Monoclinic Sc3AlSe4Te2 from first principles

This crystal was built from Sc2Se2Te (Immm; itself a constructed crystal) by replacing 25% of the Sc by Al in an ordered pattern.

Method
PBEsol: plane-wave DFT (our DFT code), gave the structure
G0W0@r2SCAN: many-body GW (VASP), at the PBEsol geometry
MACE-MPA-0: machine-learned potential, relaxed for itself

Computing times, on virtual CPUs of a shared AMD EPYC server
Method | k-points | One run
PBEsol (our DFT code) | 5×5×5 | 1.7 min on 1 CPU
r2SCAN (our DFT code) | 5×5×5 | 78 s on 1 CPU
HSE06 (our DFT code) | 5×5×5 | 1.9 min on 6 CPUs
G0W0@r2SCAN (VASP) | 3×3×3 | not given
MACE-MPA-0 | n/a | under 1 s on 1 CPU
One run is the wall time to compute the 10-atom cell from scratch, at fixed geometry with those k-points, plus any analysis of its bands, orbitals and charges, which differs between methods.

The G0W0@r2SCAN gap is rough, as its basis and k-mesh aren't fully converged. Spin-orbit coupling is left out of the properties listed below, though the crystal holds Te.

Structure
The crystal is monoclinic (C2). Its primitive cell in POSCAR format:
Sc3AlSe4Te2
1.0
-5.2817 -3.8754 0
5.2869 -3.8824 0
-2.6434 1.9412 6.1948
Al Sc Se Te
1 3 4 2
Direct
0.5 0.673 0.3461
0 0.1671 0.3342
0 0.8366 0.6732
0.5 0.3279 0.6557
0.2616 0.5726 0.62
0.7384 0.0474 0.62
0.2506 0.9277 0.3691
0.7494 0.4414 0.3691
0.249 0.2722 0.0063
0.751 0.7342 0.0063

Properties
Property | PBEsol | G0W0@r2SCAN | MACE-MPA-0
Band gap (eV) | 0.58 | 1.69 | n/a
Formation energy (eV/atom) | −1.268 | n/a | −1.297
Volume per atom (Å³) | 25.40 | n/a | 26.78
Bulk modulus (GPa) | 45 | n/a | 36
Harmonic-mean hole mass (m_e) | 0.24 | n/a | n/a
Shear modulus (GPa) | 27 | n/a | 25

In PBEsol the gap is nearly direct in this ordered cell; the valence edge is mainly Te p and Se p; the conduction edge is mainly Sc d.

Stability
At 0 K, PBEsol finds no imaginary vibration at the zone centre. Its PBEsol energy of mixing from Sc2Se2Te and Al2Se2Te in the Immm structure is +23 meV/atom.